Relaxed point defects in ZrSnO3 (R-3)

Each is one defect in a periodic cell, named by the atoms that it adds and removes. Nearby atoms may have rearranged, and its site needn't be the most stable one. Unless it was free, the lattice is the bulk crystal's, which may come from another functional.

Bi in place of one Sn atom (BiO36Sn11Zr12, charge -1, atomic moments summing to 1.4 μB), relaxed in HSE06:
60
Lattice="-2.7123 -7.8297 6.7608 -8.1369 1.5659 6.7608 -8.1369 -1.5659 -6.7608" pbc="T T T"
O -9.906 -1.498 -4.435
Zr -8.126 -1.556 -3.367
O -11.788 -1.513 -2.258
O -6.351 -1.525 -2.251
O -8.998 -3.104 -2.242
Sn -10.909 -3.124 -1.171
Sn -5.387 -3.132 -1.133
Bi -7.969 -2.164 0.56
Sn -13.562 -1.598 1.234
Sn -2.679 -1.552 1.219
Sn -10.884 -6.25 1.256
O -7.158 -3.317 2.22
O -10.293 -1.589 2.186
O -7.036 0.3 2.158
O -9.938 -7.851 2.337
O -7.316 -6.263 2.311
O -9.933 -4.681 2.335
O -4.478 -4.643 2.289
O -12.708 -3.214 2.342
O -1.778 -3.147 2.334
O -15.433 -1.566 2.315
O -4.536 -1.556 2.279
O -12.699 0.06 2.285
O -12.702 -6.249 2.388
O -15.343 -4.654 2.373
Zr -10.875 -3.087 3.35
Zr -10.845 -0.023 3.279
Zr -5.451 0.043 3.31
Zr -8.125 -7.83 3.422
Zr -8.154 -4.704 3.432
Zr -2.717 -4.696 3.424
Zr -16.278 -3.125 3.431
Zr -5.421 -3.117 3.35
Zr -13.556 -7.832 3.462
Zr -13.566 -4.702 3.513
O -9.033 0.032 4.322
O -9.056 -3.118 4.422
O -6.319 -1.546 4.382
O -6.347 -7.866 4.461
O -8.978 -6.26 4.537
O -3.556 -6.27 4.453
O -17.22 -4.633 4.527
O -6.347 -4.628 4.481
O -14.51 -3.152 4.548
O -3.677 -3.17 4.484
O -11.669 -1.531 4.492
O -11.762 -7.903 4.565
O -14.427 -6.283 4.571
O -11.784 -4.633 4.551
Sn -5.397 -6.28 5.535
Sn -8.147 -1.504 5.482
Sn -16.34 -6.304 5.597
Sn -10.843 -6.249 5.627
Sn -8.093 -4.663 7.989
Sn -13.614 -4.637 7.954
O -12.67 -6.253 8.988
O -9.973 -4.606 9.023
O -7.139 -6.256 9.068
Zr -10.831 -6.265 9.984
O -9.094 -6.289 11.222

Bi in place of one Sn atom (BiO36Sn11Zr12, charge -2, atomic moments summing to 0.7 μB), loosely relaxed in HSE06:
60
Lattice="-2.7123 -7.8297 6.7608 -8.1369 1.5659 6.7608 -8.1369 -1.5659 -6.7608" pbc="T T T"
O -9.946 -1.538 -4.343
Zr -8.167 -1.575 -3.246
O -9.009 -3.151 -2.175
O -6.348 -1.558 -2.188
O -11.783 -1.485 -2.118
Sn -5.171 -3.322 -1.176
Sn -10.864 -3.172 -1.078
Bi -6.786 -0.816 0.22
Sn -10.928 -6.398 1.208
Sn -13.7 -1.553 1.162
Sn -2.742 -1.56 1.311
O -10.42 -1.55 1.953
O -7.333 -6.357 2.23
O -9.962 -4.757 2.169
O -6.993 -3.498 2.171
O -12.797 -3.188 2.165
O -12.774 0.027 2.248
O -6.989 0.269 2.244
O -9.974 -7.942 2.339
O -12.769 -6.298 2.309
O -15.428 -4.667 2.317
O -4.428 -4.673 2.342
O -15.499 -1.558 2.349
O -1.836 -3.168 2.403
O -4.501 -1.555 2.479
Zr -10.893 -3.117 3.097
Zr -10.868 -0.045 3.119
Zr -8.141 -4.71 3.228
Zr -8.148 -7.84 3.405
Zr -13.573 -4.684 3.4
Zr -5.484 -3.178 3.386
Zr -16.302 -3.147 3.427
Zr -13.565 -7.817 3.5
Zr -2.743 -4.704 3.534
Zr -5.426 0.009 3.543
O -9.088 -3.124 4.188
O -9.077 -0.032 4.248
O -11.839 -4.496 4.338
O -6.353 -7.909 4.393
O -11.591 -1.562 4.361
O -11.774 -7.826 4.534
O -8.977 -6.265 4.452
O -3.595 -6.327 4.505
O -6.406 -4.712 4.493
O -14.532 -3.196 4.494
O -6.385 -1.599 4.452
O -14.434 -6.24 4.551
O -17.21 -4.646 4.587
O -3.692 -3.232 4.606
Sn -8.305 -1.614 5.415
Sn -5.502 -6.342 5.542
Sn -16.29 -6.272 5.641
Sn -10.751 -6.208 5.69
Sn -13.569 -4.595 7.937
Sn -8.153 -4.747 8.029
O -12.617 -6.245 8.947
O -9.971 -4.639 9.122
O -7.192 -6.304 9.178
Zr -10.854 -6.269 10.065
O -9.133 -6.307 11.333

Bi in place of one Sn atom (BiO36Sn11Zr12, charge -3), loosely relaxed in HSE06:
60
Lattice="-2.7123 -7.8297 6.7608 -8.1369 1.5659 6.7608 -8.1369 -1.5659 -6.7608" pbc="T T T"
O -9.823 -1.524 -4.449
Zr -8.123 -1.604 -3.212
O -11.742 -1.538 -2.401
O -8.979 -3.182 -2.178
O -6.379 -1.541 -2.071
Sn -5.419 -3.231 -1.063
Sn -10.846 -3.022 -0.989
Bi -10.051 -0.531 0.203
Sn -10.79 -6.339 1.231
Sn -2.537 -1.597 1.215
Sn -13.447 -1.424 1.246
O -6.992 -3.631 2.043
O -4.36 -4.821 2.203
O -4.443 -1.617 2.159
O -7.018 0.303 2.16
O -7.306 -6.437 2.329
O -12.667 -6.238 2.263
O -9.946 -4.686 2.279
O -15.322 -4.638 2.298
O -1.745 -3.201 2.347
O -12.629 -3.145 2.279
O -10.316 -1.438 2.327
O -15.438 -1.55 2.422
O -9.9 -7.911 2.454
O -12.659 0.019 2.572
Zr -5.364 -3.24 3.138
Zr -5.394 -0.059 3.217
Zr -13.549 -7.841 3.328
Zr -8.074 -4.716 3.253
Zr -10.819 -3.1 3.337
Zr -13.53 -4.686 3.368
Zr -2.695 -4.751 3.496
Zr -16.264 -3.146 3.451
Zr -8.155 -7.833 3.598
Zr -10.851 0.014 3.664
O -6.285 -1.648 4.213
O -8.98 -3.137 4.316
O -14.404 -6.274 4.409
O -6.336 -4.672 4.423
O -3.777 -3.397 4.415
O -11.81 -7.806 4.524
O -8.957 -6.218 4.548
O -17.135 -4.714 4.531
O -11.789 -4.592 4.477
O -14.462 -3.208 4.525
O -8.945 -0.033 4.488
O -3.474 -6.33 4.562
O -6.363 -7.84 4.707
O -11.626 -1.638 4.667
Sn -7.973 -1.658 5.457
Sn -16.191 -6.406 5.585
Sn -5.344 -6.124 5.592
Sn -10.804 -6.128 5.656
Sn -13.597 -4.844 7.982
Sn -8.135 -4.676 7.962
O -7.127 -6.3 8.948
O -9.927 -4.704 9.067
O -12.678 -6.29 9.265
Zr -10.757 -6.329 10.079
O -8.978 -6.4 11.235

Sc in place of one Sn atom (O36ScSn11Zr12, charge +1), loosely relaxed in r2SCAN+rVV10:
60
Lattice="-2.7123 -7.8297 6.7608 -8.1369 1.5659 6.7608 -8.1369 -1.5659 -6.7608" pbc="T T T"
O -9.909 -1.509 -4.406
Zr -8.146 -1.568 -3.271
O -11.83 -1.521 -2.269
O -9.011 -3.132 -2.185
O -6.337 -1.514 -2.215
Sn -10.898 -3.133 -1.137
Sn -5.346 -3.113 -1.133
Sn -10.906 -6.323 1.196
Sn -13.659 -1.589 1.185
Sn -2.614 -1.54 1.206
O -7.152 -3.285 2.105
O -10.125 -1.569 2.119
O -7.137 0.145 2.109
O -7.299 -6.311 2.228
O -4.447 -4.691 2.23
O -4.49 -1.55 2.244
O -9.959 -7.883 2.345
O -12.723 -6.248 2.347
O -9.956 -4.712 2.264
O -15.343 -4.63 2.347
O -12.708 -3.185 2.281
O -1.763 -3.159 2.335
O -15.454 -1.554 2.342
O -12.703 0.017 2.259
Sc -8.141 -1.567 2.553
Zr -5.38 -3.173 3.229
Zr -8.12 -4.752 3.273
Zr -10.917 -3.147 3.263
Zr -10.915 0.007 3.274
Zr -5.379 0.053 3.272
Zr -13.545 -7.815 3.444
Zr -8.169 -7.842 3.404
Zr -2.693 -4.678 3.429
Zr -13.586 -4.704 3.484
Zr -16.269 -3.117 3.47
O -8.95 -2.972 4.167
O -6.505 -1.569 4.156
O -8.947 -0.152 4.152
O -6.335 -7.885 4.44
O -3.562 -6.306 4.441
O -6.348 -4.638 4.396
O -11.656 -1.565 4.445
O -8.957 -6.228 4.485
O -17.21 -4.669 4.534
O -11.745 -4.613 4.5
O -3.697 -3.173 4.471
O -14.476 -3.145 4.547
O -11.784 -7.853 4.564
O -14.44 -6.272 4.552
Sn -5.434 -6.24 5.529
Sn -16.331 -6.337 5.609
Sn -10.817 -6.231 5.625
Sn -8.132 -1.558 5.577
Sn -13.578 -4.702 7.876
Sn -8.078 -4.617 7.937
O -12.658 -6.289 8.978
O -7.174 -6.246 9.023
O -9.956 -4.635 9.003
Zr -10.831 -6.202 9.99
O -9.098 -6.332 11.178

Sc in place of one Sn atom (O36ScSn11Zr12, charge -1), loosely relaxed in r2SCAN+rVV10:
60
Lattice="-2.7123 -7.8297 6.7608 -8.1369 1.5659 6.7608 -8.1369 -1.5659 -6.7608" pbc="T T T"
O -9.875 -1.504 -4.474
Zr -8.138 -1.561 -3.331
O -11.792 -1.525 -2.347
O -9 -3.106 -2.201
O -6.337 -1.515 -2.241
Sn -10.913 -3.106 -1.179
Sn -5.339 -3.113 -1.166
Sn -13.718 -1.665 1.032
Sn -10.872 -6.307 1.149
Sn -2.593 -1.589 1.066
O -4.452 -1.577 2.147
O -7.173 0.149 2.149
O -7.288 -6.3 2.226
O -9.943 -4.72 2.239
O -4.42 -4.702 2.213
O -7.164 -3.287 2.152
O -12.708 -3.221 2.199
O -10.074 -1.565 2.156
O -12.675 0.056 2.237
O -9.939 -7.88 2.289
O -12.705 -6.236 2.278
O -15.375 -4.632 2.339
O -15.443 -1.573 2.314
O -1.766 -3.132 2.356
Sc -8.103 -1.566 2.795
Zr -5.371 -3.151 3.239
Zr -10.913 -3.142 3.211
Zr -5.359 0.018 3.187
Zr -13.539 -7.828 3.337
Zr -8.113 -4.744 3.315
Zr -10.909 0.015 3.263
Zr -8.152 -7.852 3.365
Zr -13.585 -4.709 3.422
Zr -2.681 -4.694 3.408
Zr -16.276 -3.115 3.472
O -6.368 -1.556 4.065
O -8.985 -3.023 4.207
O -8.983 -0.148 4.257
O -6.314 -4.679 4.377
O -11.759 -4.615 4.45
O -11.723 -1.579 4.37
O -6.335 -7.883 4.45
O -11.777 -7.839 4.495
O -14.41 -6.285 4.495
O -3.55 -6.285 4.489
O -8.973 -6.243 4.485
O -17.196 -4.665 4.539
O -14.464 -3.154 4.519
O -3.674 -3.164 4.464
Sn -16.27 -6.35 5.578
Sn -5.448 -6.252 5.58
Sn -10.839 -6.219 5.586
Sn -8.581 -1.673 6.011
Sn -13.544 -4.701 7.893
Sn -8.106 -4.573 7.867
O -7.161 -6.231 8.931
O -12.63 -6.268 9.013
O -9.963 -4.662 9.036
Zr -10.814 -6.233 10.102
O -9.014 -6.32 11.155

Sc in place of one Sn atom (O36ScSn11Zr12, atomic moments summing to 0.5 μB), loosely relaxed in r2SCAN+rVV10:
60
Lattice="-2.7123 -7.8297 6.7608 -8.1369 1.5659 6.7608 -8.1369 -1.5659 -6.7608" pbc="T T T"
O -9.899 -1.512 -4.425
Zr -8.147 -1.565 -3.284
O -11.823 -1.528 -2.282
O -9.007 -3.125 -2.185
O -6.341 -1.508 -2.214
Sn -10.906 -3.126 -1.146
Sn -5.347 -3.111 -1.145
Sn -13.664 -1.609 1.144
Sn -10.896 -6.318 1.195
Sn -2.601 -1.557 1.151
O -7.156 -3.291 2.132
O -10.118 -1.567 2.141
O -7.147 0.147 2.121
O -7.297 -6.305 2.235
O -4.45 -4.682 2.234
O -4.489 -1.56 2.235
O -9.95 -7.883 2.337
O -12.715 -6.249 2.339
O -9.958 -4.717 2.273
O -12.705 -3.199 2.266
O -1.768 -3.143 2.343
O -15.445 -1.559 2.338
O -12.692 0.031 2.27
O -15.353 -4.635 2.355
Sc -8.137 -1.567 2.642
Zr -8.123 -4.749 3.303
Zr -5.387 -3.156 3.26
Zr -10.915 -3.141 3.268
Zr -10.906 0.016 3.288
Zr -5.386 0.032 3.258
Zr -13.55 -7.828 3.419
Zr -8.158 -7.842 3.401
Zr -2.695 -4.679 3.419
Zr -13.583 -4.708 3.473
Zr -16.276 -3.117 3.469
O -8.955 -2.985 4.181
O -6.503 -1.561 4.155
O -8.947 -0.148 4.183
O -6.343 -4.655 4.404
O -11.683 -1.564 4.431
O -6.33 -7.876 4.455
O -14.429 -6.279 4.544
O -3.559 -6.295 4.454
O -8.967 -6.235 4.5
O -17.211 -4.667 4.536
O -11.751 -4.614 4.501
O -3.691 -3.171 4.483
O -14.477 -3.15 4.541
O -11.781 -7.852 4.552
Sn -16.318 -6.34 5.603
Sn -10.826 -6.232 5.625
Sn -5.436 -6.238 5.559
Sn -8.208 -1.573 5.755
Sn -13.571 -4.69 7.89
Sn -8.08 -4.6 7.909
O -12.654 -6.277 8.99
O -7.173 -6.247 9.011
O -9.961 -4.638 9.006
Zr -10.827 -6.208 10.02
O -9.078 -6.321 11.178

Sc in place of one Sn atom (O36ScSn11Zr12, charge +1), loosely relaxed in HSE06:
60
Lattice="-2.7123 -7.8297 6.7608 -8.1369 1.5659 6.7608 -8.1369 -1.5659 -6.7608" pbc="T T T"
O -9.907 -1.507 -4.394
Zr -8.146 -1.568 -3.27
O -11.84 -1.515 -2.278
O -9.007 -3.131 -2.191
O -6.34 -1.505 -2.22
Sn -10.909 -3.138 -1.166
Sn -5.341 -3.115 -1.16
Sn -10.906 -6.319 1.221
Sn -13.659 -1.584 1.21
Sn -2.619 -1.54 1.227
O -7.155 -3.277 2.114
O -10.118 -1.569 2.128
O -7.142 0.139 2.119
O -7.3 -6.307 2.236
O -4.446 -4.68 2.235
O -9.948 -4.699 2.27
O -12.7 -3.189 2.288
O -1.763 -3.164 2.345
O -4.506 -1.55 2.25
O -12.692 0.024 2.268
O -9.952 -7.887 2.356
O -12.728 -6.249 2.361
O -15.338 -4.626 2.36
O -15.458 -1.554 2.356
Sc -8.142 -1.567 2.552
Zr -5.386 -3.175 3.229
Zr -8.115 -4.747 3.27
Zr -10.913 -3.142 3.264
Zr -10.908 0.003 3.274
Zr -5.388 0.051 3.273
Zr -13.547 -7.817 3.447
Zr -8.164 -7.841 3.406
Zr -2.695 -4.682 3.426
Zr -13.584 -4.702 3.486
Zr -16.271 -3.118 3.473
O -6.517 -1.572 4.149
O -8.941 -0.161 4.149
O -8.941 -2.961 4.159
O -6.332 -7.893 4.429
O -3.555 -6.31 4.428
O -6.354 -4.63 4.39
O -11.642 -1.564 4.436
O -14.433 -6.271 4.544
O -8.947 -6.225 4.473
O -17.218 -4.663 4.528
O -11.746 -4.602 4.49
O -14.482 -3.152 4.542
O -3.706 -3.186 4.456
O -11.788 -7.86 4.56
Sn -5.435 -6.24 5.503
Sn -16.334 -6.341 5.583
Sn -10.815 -6.228 5.595
Sn -8.132 -1.558 5.589
Sn -13.572 -4.698 7.888
Sn -8.076 -4.617 7.959
O -12.652 -6.296 8.98
O -7.175 -6.257 9.033
O -9.962 -4.641 9.011
Zr -10.83 -6.208 9.989
O -9.106 -6.342 11.172

Sc in place of one Sn atom (O36ScSn11Zr12, atomic moments summing to 0.5 μB), loosely relaxed in HSE06:
60
Lattice="-2.7123 -7.8297 6.7608 -8.1369 1.5659 6.7608 -8.1369 -1.5659 -6.7608" pbc="T T T"
O -9.881 -1.498 -4.453
Zr -8.143 -1.565 -3.317
O -11.803 -1.514 -2.331
O -8.998 -3.123 -2.225
O -6.348 -1.513 -2.244
Sn -10.9 -3.122 -1.201
Sn -5.365 -3.126 -1.18
Sn -13.655 -1.594 1.147
Sn -10.87 -6.303 1.195
Sn -2.619 -1.552 1.151
O -7.297 -6.303 2.249
O -4.434 -4.694 2.222
O -7.171 -3.286 2.157
O -12.689 -3.203 2.243
O -10.082 -1.565 2.185
O -4.469 -1.562 2.189
O -7.17 0.148 2.163
O -9.934 -7.885 2.323
O -12.714 -6.239 2.304
O -9.938 -4.706 2.271
O -15.353 -4.634 2.333
O -1.767 -3.159 2.333
O -15.452 -1.56 2.317
O -12.675 0.042 2.263
Sc -8.104 -1.567 2.747
Zr -5.385 -3.151 3.236
Zr -10.91 -3.143 3.247
Zr -5.382 0.019 3.247
Zr -8.108 -4.744 3.31
Zr -10.902 0.004 3.292
Zr -13.545 -7.82 3.363
Zr -8.154 -7.844 3.395
Zr -13.582 -4.703 3.435
Zr -2.697 -4.69 3.402
Zr -16.276 -3.119 3.443
O -6.406 -1.566 4.066
O -8.97 -3.003 4.211
O -8.972 -0.145 4.238
O -6.326 -4.659 4.387
O -3.685 -3.177 4.445
O -11.695 -1.578 4.41
O -11.788 -7.855 4.505
O -6.343 -7.895 4.453
O -14.415 -6.278 4.493
O -3.545 -6.291 4.466
O -8.961 -6.242 4.483
O -17.206 -4.657 4.507
O -11.763 -4.612 4.463
O -14.482 -3.162 4.508
Sn -5.436 -6.242 5.529
Sn -16.293 -6.327 5.558
Sn -10.842 -6.237 5.576
Sn -8.579 -1.64 5.925
Sn -13.558 -4.71 7.914
Sn -8.11 -4.618 7.93
O -12.644 -6.286 9.026
O -7.169 -6.252 8.968
O -9.973 -4.663 9.027
Zr -10.822 -6.228 10.069
O -9.049 -6.318 11.162

Sc in place of one Sn atom (O36ScSn11Zr12, charge -1), loosely relaxed in HSE06:
60
Lattice="-2.7123 -7.8297 6.7608 -8.1369 1.5659 6.7608 -8.1369 -1.5659 -6.7608" pbc="T T T"
O -9.968 -1.518 -4.499
Zr -8.093 -1.554 -3.555
O -6.254 -1.564 -2.619
O -8.889 -3.025 -2.232
O -11.714 -1.441 -2.213
Sn -5.269 -3.014 -1.388
Sn -10.762 -3.001 -1.093
Sn -14.961 -2.726 0.38
Sn -10.908 -6.218 1.074
Sn -2.662 -1.63 1.269
O -12.392 0.437 1.921
O -12.544 -3.503 2.002
O -9.938 -7.848 2.099
O -9.823 -4.696 2.126
O -15.801 -1.658 2.08
O -12.73 -6.297 2.216
O -7.182 -6.143 2.165
O -15.331 -4.53 2.226
O -9.887 -1.527 2.151
O -4.375 -4.625 2.401
O -7.104 -3.152 2.365
O -4.443 -1.533 2.354
O -7.106 0.164 2.4
O -1.802 -3.201 2.464
Zr -10.894 -3.122 2.977
Zr -8.071 -7.825 3.074
Sc -8.075 -1.503 3.148
Zr -10.844 0.077 3.08
Zr -13.487 -4.663 3.326
Zr -8.084 -4.721 3.298
Zr -13.487 -7.792 3.39
Zr -5.351 -3.125 3.439
Zr -5.339 0.057 3.432
Zr -16.274 -3.083 3.541
Zr -2.683 -4.672 3.633
O -11.731 -1.544 4.11
O -6.376 -7.908 4.347
O -11.68 -4.603 4.317
O -9.067 -3.082 4.267
O -6.281 -1.524 4.346
O -9.057 0 4.268
O -11.68 -7.847 4.365
O -8.928 -6.265 4.354
O -14.386 -3.088 4.372
O -14.355 -6.229 4.459
O -6.331 -4.669 4.494
O -3.564 -6.272 4.645
O -17.129 -4.598 4.64
O -3.622 -3.117 4.634
Sn -5.566 -6.366 5.547
Sn -10.755 -6.195 5.451
Sn -16.123 -6.295 5.683
Sn -9.52 -2.491 6.332
Sn -13.38 -4.575 7.921
Sn -8.166 -4.666 8.075
O -12.485 -6.126 9.031
O -7.19 -6.233 9.056
O -9.891 -4.614 9.247
Zr -10.806 -6.217 10.273
O -8.985 -6.285 11.366

Ti in place of one Sn atom (O36Sn11TiZr12, charge +2), loosely relaxed in r2SCAN+rVV10:
60
Lattice="-2.7123 -7.8297 6.7608 -8.1369 1.5659 6.7608 -8.1369 -1.5659 -6.7608" pbc="T T T"
O -9.921 -1.515 -4.424
Zr -8.147 -1.57 -3.303
O -11.837 -1.53 -2.273
O -6.323 -1.504 -2.272
O -9.009 -3.132 -2.213
Sn -5.353 -3.093 -1.166
Sn -10.869 -3.142 -1.137
Sn -10.921 -6.309 1.163
Sn -13.657 -1.61 1.165
Sn -2.628 -1.534 1.178
O -7.244 -3.115 2.137
O -9.918 -1.579 2.144
O -7.234 -0.036 2.147
O -7.291 -6.275 2.19
O -4.473 -4.673 2.205
O -4.505 -1.551 2.242
O -12.655 0.006 2.211
O -9.958 -7.882 2.299
O -12.733 -6.25 2.328
O -9.948 -4.701 2.252
O -15.334 -4.63 2.326
O -12.667 -3.179 2.272
O -1.765 -3.166 2.303
O -15.452 -1.558 2.315
Ti -8.139 -1.572 2.71
Zr -5.363 -3.168 3.239
Zr -8.169 -7.852 3.327
Zr -8.13 -4.763 3.272
Zr -10.909 -3.17 3.286
Zr -10.908 0.015 3.274
Zr -5.363 0.034 3.306
Zr -13.543 -7.814 3.423
Zr -2.685 -4.684 3.375
Zr -16.268 -3.118 3.45
Zr -13.59 -4.703 3.468
O -8.927 -2.952 4.196
O -6.541 -1.58 4.192
O -8.929 -0.191 4.177
O -6.322 -7.884 4.39
O -3.573 -6.319 4.403
O -8.94 -6.236 4.444
O -6.353 -4.633 4.363
O -3.694 -3.181 4.445
O -11.641 -1.562 4.412
O -11.781 -7.855 4.533
O -14.44 -6.272 4.529
O -17.222 -4.676 4.497
O -11.726 -4.62 4.485
O -14.474 -3.142 4.523
Sn -5.445 -6.24 5.509
Sn -16.337 -6.331 5.581
Sn -10.8 -6.266 5.609
Sn -8.139 -1.568 5.673
Sn -13.558 -4.712 7.833
Sn -8.061 -4.628 7.919
O -12.645 -6.31 8.955
O -7.206 -6.275 9.02
O -9.966 -4.679 8.971
Zr -10.844 -6.203 9.997
O -9.112 -6.349 11.157

Ti in place of one Sn atom (O36Sn11TiZr12, atomic moments summing to 1.5 μB), loosely relaxed in r2SCAN+rVV10:
60
Lattice="-2.7123 -7.8297 6.7608 -8.1369 1.5659 6.7608 -8.1369 -1.5659 -6.7608" pbc="T T T"
O -9.923 -1.528 -4.488
Zr -8.138 -1.567 -3.379
O -8.995 -3.135 -2.287
O -11.774 -1.518 -2.289
O -6.351 -1.522 -2.298
Sn -10.835 -3.122 -1.177
Sn -5.447 -3.112 -1.178
Sn -10.859 -6.25 1.177
Sn -13.56 -1.575 1.18
Sn -2.714 -1.557 1.159
Ti -8.114 -1.498 1.746
O -7.233 -3.204 2.239
O -10.03 -1.599 2.227
O -7.145 0.135 2.17
O -9.927 -7.869 2.268
O -7.283 -6.261 2.266
O -12.714 -6.245 2.277
O -15.343 -4.666 2.288
O -9.935 -4.685 2.304
O -4.498 -4.656 2.28
O -12.655 -3.178 2.29
O -1.8 -3.166 2.275
O -15.426 -1.561 2.259
O -4.565 -1.559 2.266
O -12.626 0.032 2.264
Zr -8.137 -7.832 3.35
Zr -13.55 -7.82 3.354
Zr -13.566 -4.694 3.424
Zr -8.14 -4.707 3.391
Zr -2.713 -4.683 3.399
Zr -16.273 -3.13 3.354
Zr -10.868 -3.14 3.38
Zr -5.438 -3.129 3.352
Zr -10.854 -0.009 3.377
Zr -5.407 0.011 3.385
O -6.332 -1.561 4.429
O -9.031 0.013 4.418
O -11.775 -7.866 4.467
O -6.347 -7.877 4.462
O -14.421 -6.278 4.492
O -8.979 -6.282 4.49
O -3.566 -6.273 4.477
O -11.776 -4.665 4.499
O -6.344 -4.659 4.476
O -17.202 -4.648 4.481
O -14.51 -3.163 4.487
O -9.061 -3.154 4.459
O -3.666 -3.159 4.473
O -11.7 -1.565 4.484
Sn -16.286 -6.271 5.569
Sn -10.837 -6.298 5.604
Sn -5.431 -6.274 5.572
Sn -8.144 -1.567 5.577
Sn -13.566 -4.689 7.93
Sn -8.136 -4.688 7.934
O -12.645 -6.297 9.027
O -7.207 -6.297 9.034
O -9.997 -4.669 9.024
Zr -10.853 -6.236 10.101
O -9.078 -6.304 11.225

Ti in place of one Sn atom (O36Sn11TiZr12, charge -2), loosely relaxed in r2SCAN+rVV10:
60
Lattice="-2.7123 -7.8297 6.7608 -8.1369 1.5659 6.7608 -8.1369 -1.5659 -6.7608" pbc="T T T"
O -9.948 -1.557 -4.45
Zr -8.1 -1.544 -3.443
O -6.323 -1.443 -2.364
O -8.782 -3.105 -2.232
O -11.808 -1.314 -2.14
Sn -5.452 -3.057 -1.229
Sn -10.107 -2.749 -0.615
Sn -10.956 -6.283 1.049
Sn -13.557 -1.54 1.131
Sn -2.736 -1.6 1.253
Ti -8.304 -1.795 1.749
O -9.94 -7.896 2.149
O -7.301 -6.203 2.115
O -10.052 -4.746 2.148
O -7.047 -3.213 2.068
O -10.148 -1.392 2.143
O -12.782 -6.252 2.192
O -4.445 -4.691 2.221
O -12.632 -3.129 2.195
O -15.449 -1.581 2.216
O -12.667 0.09 2.233
O -15.341 -4.657 2.259
O -7.267 -0.174 2.289
O -1.825 -3.169 2.384
O -4.46 -1.583 2.459
Zr -8.171 -7.696 3.239
Zr -8.2 -4.544 3.185
Zr -13.5 -4.639 3.329
Zr -10.755 -3.063 3.269
Zr -13.585 -7.815 3.372
Zr -5.373 -3.226 3.436
Zr -16.263 -3.146 3.371
Zr -10.941 0.052 3.412
Zr -2.726 -4.776 3.465
Zr -5.367 -0.061 3.56
O -9.053 -6.192 4.325
O -11.752 -7.835 4.407
O -6.42 -7.786 4.432
O -3.57 -6.419 4.435
O -14.394 -6.201 4.442
O -6.456 -4.699 4.395
O -11.73 -4.642 4.387
O -14.458 -3.139 4.439
O -11.74 -1.546 4.45
O -9.105 -0.02 4.431
O -17.152 -4.701 4.479
O -6.346 -1.65 4.498
O -3.816 -3.587 4.598
O -9.113 -3.206 4.615
Sn -16.23 -6.311 5.549
Sn -10.809 -6.214 5.495
Sn -5.438 -6.21 5.502
Sn -8.195 -1.587 5.616
Sn -13.531 -4.667 7.875
Sn -8.112 -4.744 7.945
O -12.669 -6.284 9.006
O -9.969 -4.772 9
O -7.255 -6.381 9.061
Zr -10.845 -6.366 10.003
O -9.115 -6.33 11.229

Ti in place of one Sn atom (O36Sn11TiZr12, charge -4), loosely relaxed in r2SCAN+rVV10:
60
Lattice="-2.7123 -7.8297 6.7608 -8.1369 1.5659 6.7608 -8.1369 -1.5659 -6.7608" pbc="T T T"
O -9.987 -1.543 -4.678
Zr -8.134 -1.575 -3.707
O -8.786 -3.074 -2.433
O -6.502 -1.391 -2.422
O -11.905 -1.272 -2.318
Sn -9.721 -2.678 -0.515
Sn -6.407 -2.475 -0.517
Sn -10.873 -6.102 1.141
Sn -13.412 -1.655 1.106
Sn -2.847 -1.622 1.089
Ti -8.136 -1.633 1.593
O -9.888 -7.813 2.099
O -7.273 -6.228 2.147
O -15.332 -4.668 2.129
O -15.364 -1.619 2.088
O -12.679 -6.219 2.248
O -4.537 -4.627 2.211
O -1.872 -3.143 2.228
O -9.929 -1.63 2.247
O -7.262 -0.003 2.205
O -7.183 -3.157 2.262
O -4.552 -1.566 2.348
O -12.6 -0.05 2.25
O -9.957 -4.679 2.396
O -12.595 -3.121 2.354
Zr -13.579 -7.837 3.276
Zr -8.132 -7.816 3.295
Zr -16.242 -3.158 3.269
Zr -8.139 -4.756 3.398
Zr -2.752 -4.657 3.354
Zr -10.83 -0.043 3.357
Zr -5.403 0.044 3.419
Zr -13.563 -4.665 3.463
Zr -5.396 -3.131 3.469
Zr -10.881 -3.152 3.629
O -11.835 -8.087 4.32
O -6.297 -7.862 4.369
O -14.472 -6.299 4.387
O -3.586 -6.315 4.392
O -17.222 -4.706 4.364
O -8.988 0.093 4.394
O -8.7 -6.318 4.455
O -6.34 -4.684 4.481
O -14.71 -3.394 4.474
O -3.769 -3.431 4.524
O -8.949 -3.154 4.49
O -6.345 -1.535 4.469
O -11.934 -4.482 4.59
O -11.323 -1.485 4.6
Sn -5.409 -6.299 5.504
Sn -16.275 -6.246 5.485
Sn -8.183 -1.489 5.558
Sn -10.979 -7.523 6.244
Sn -8.14 -4.689 7.817
Sn -13.565 -4.613 7.789
O -12.649 -6.286 8.936
O -7.263 -6.329 8.899
O -10.009 -4.674 8.9
Zr -10.873 -6.222 9.958
O -9.117 -6.239 11.151
